Relaxed crystal structures

Zr3Fe (Pnma), relaxed in PBEsol:
{"group": "Pnma", "cell": {"a": 6.144, "b": 8.888, "c": 5.673}, "sites": [["Fe", "4c", 0.8876, 0.25, 0.4267], ["Zr", "4c", 0.0414, 0.25, 0.8547], ["Zr", "8d", 0.1805, 0.0625, 0.3321]]}

Zr3Fe (I-42m), relaxed in PBEsol:
{"group": "I-42m", "cell": {"a": 10.338, "c": 5.613}, "sites": [["Fe", "8g", 0.2935, 0, 0.5], ["Zr", "8f", 0.3582, 0, 0], ["Zr", "8i", 0.0966, 0.0966, 0.2482], ["Zr", "8i", 0.2976, 0.2976, 0.2321]]}
